Relaxed surfaces of ScInTe3 (R3c)

Miller indices refer to the conventional cell with roughly a = 7.3 Å, c = 19.8 Å. A slab's termination, or an adsorbate's site, needn't be the most stable one. Unless it was free, the lattice is the bulk crystal's, which may come from another functional.

A (0001) slab (4 In, 4 Sc and 12 Te atoms), relaxed in r2SCAN+rVV10 with the first 8 atoms held:
20
Lattice="7.373 0 0 -3.6865 6.3852 0 0 0 27.6088" pbc="T T F"
Te -1.063 2.232 11.996
Te 2.285 4.349 11.996
Te -1.222 6.189 11.996
Sc 0 0 13.516
In 0 4.257 14.093
Te 5.088 0.092 15.318
Te 1.222 1.933 15.318
Te 4.749 4.361 15.318
Te 4.749 0.071 8.571
Te 1.374 2.236 8.571
Te 4.936 4.077 8.571
In 0 0 9.479
Sc 0 4.257 10.122
In 3.686 2.128 10.383
Sc 3.686 2.128 17.001
Sc 0 4.257 17.248
In 0 0 17.653
Te 2.622 0.051 18.729
Te 6.018 2.245 18.729
Te 2.42 4.089 18.729

A (11-20) slab (6 In, 6 Sc and 18 Te atoms), relaxed in r2SCAN+rVV10 with the first 10 atoms held:
30
Lattice="7.89 0 0 1.0002 10.7524 0 0 0 25.077" pbc="T T F"
Te 1.624 0.931 11.136
Te 7.062 4.758 11.317
Te 4.927 8.089 11.476
Sc 4.002 0.037 12.538
In 7.285 2.14 12.538
Sc 4.502 5.413 12.538
In 7.785 7.516 12.538
Te 4.427 2.713 13.601
Te 7.562 10.134 13.76
Te 2.124 6.308 13.94
Te 6.281 5.938 7.12
Te 3.535 9.742 7.477
Te 0.877 2.673 7.585
In 4.652 7.501 8.68
Sc 0.303 0.001 8.846
Sc 8.325 5.375 8.88
In 3.202 2.343 9.154
Te 0.892 8.104 9.911
Te 3.159 5.057 9.962
Te 5.523 0.924 10.083
Te 6.023 6.3 14.994
Te 3.659 10.433 15.115
Te 0.392 2.728 15.166
In 3.702 7.719 15.923
Sc 7.825 -0.001 16.197
Sc 0.803 5.377 16.231
In 4.152 2.125 16.397
Te 1.377 8.05 17.492
Te 3.035 4.366 17.6
Te 5.781 0.562 17.957

A (01-12) slab (6 In, 6 Sc and 18 Te atoms), relaxed in r2SCAN+rVV10 with the first 10 atoms held:
30
Lattice="7.373 0 0 0 7.89 0 0 0 28.984" pbc="T T F"
Te 1.222 3.117 12.826
Te 2.465 7.062 12.826
Sc 0 0.557 13.481
Sc 3.686 4.502 13.481
Te 5.088 2.124 14.376
Te 5.971 6.069 14.376
In 0 3.84 15.585
In 3.686 7.785 15.585
Te 1.063 0.982 16.158
Te 2.624 4.927 16.158
Te 6.153 2.594 7.387
Te 4.907 6.539 7.387
Sc 7.158 0.115 8.329
Sc 3.902 4.06 8.329
Te 2.289 1.586 8.826
Te 1.398 5.531 8.826
In 0.049 3.256 10.041
In 3.638 7.201 10.041
Te 6.205 0.432 10.907
Te 4.855 4.377 10.907
Te 5.899 3.305 18.032
Te 5.161 7.25 18.032
Sc 0.137 0.94 18.927
Sc 3.55 4.885 18.927
Te 2.486 2.387 19.892
Te 1.201 6.332 19.892
In 4.411 0.472 20.549
In 6.649 4.417 20.549
Te 6.636 1.766 21.675
Te 4.424 5.711 21.675

A (11-23) slab (8 In, 8 Sc and 24 Te atoms), relaxed in r2SCAN+rVV10 with the first 18 atoms held:
40
Lattice="7.89 0 0 3.4449 12.297 0 0 0 27.5135" pbc="T T F"
Te 8.372 6.401 11.653
Te 9.514 10.8 11.811
Sc 4.502 0.949 12.005
Te 7.062 2.334 11.95
Te 5.569 11.594 12.197
Te 4.427 7.805 12.336
In 7.285 9.011 12.285
Te 3.117 3.452 12.493
Sc 8.447 4.265 13.617
In 7.785 0.029 13.897
Te 4.927 0.735 14.877
Te 6.069 5.134 15.034
Sc 4.502 7.58 15.228
Te 7.062 8.965 15.173
Te 2.124 5.928 15.42
In 3.84 3.345 15.509
Te 0.982 2.139 15.559
Te 3.117 10.083 15.717
Te 1.786 4.232 8.329
Te 3.541 12.149 8.308
Te 5.791 4.914 8.638
Te 2.72 7.939 8.551
Sc 8.147 6.57 8.932
In 6.172 11.887 9.078
Te 4.459 1.604 9.194
In 7.592 2.609 9.214
Te 6.562 9.122 9.255
Sc 3.86 9.832 10.276
In 3.571 5.661 10.374
Sc 8.37 10.973 16.993
In 8.332 6.971 17.514
Sc 5.74 4.9 17.855
Te 5.372 7.589 18.127
Sc 1.069 1.967 18.334
Te 3.67 3.254 18.413
In 3.724 10.614 18.395
Te 6.485 0.622 18.672
Te 6.153 11.856 18.758
Te 9.252 9.093 19.117
Te 8.055 4.582 19.295
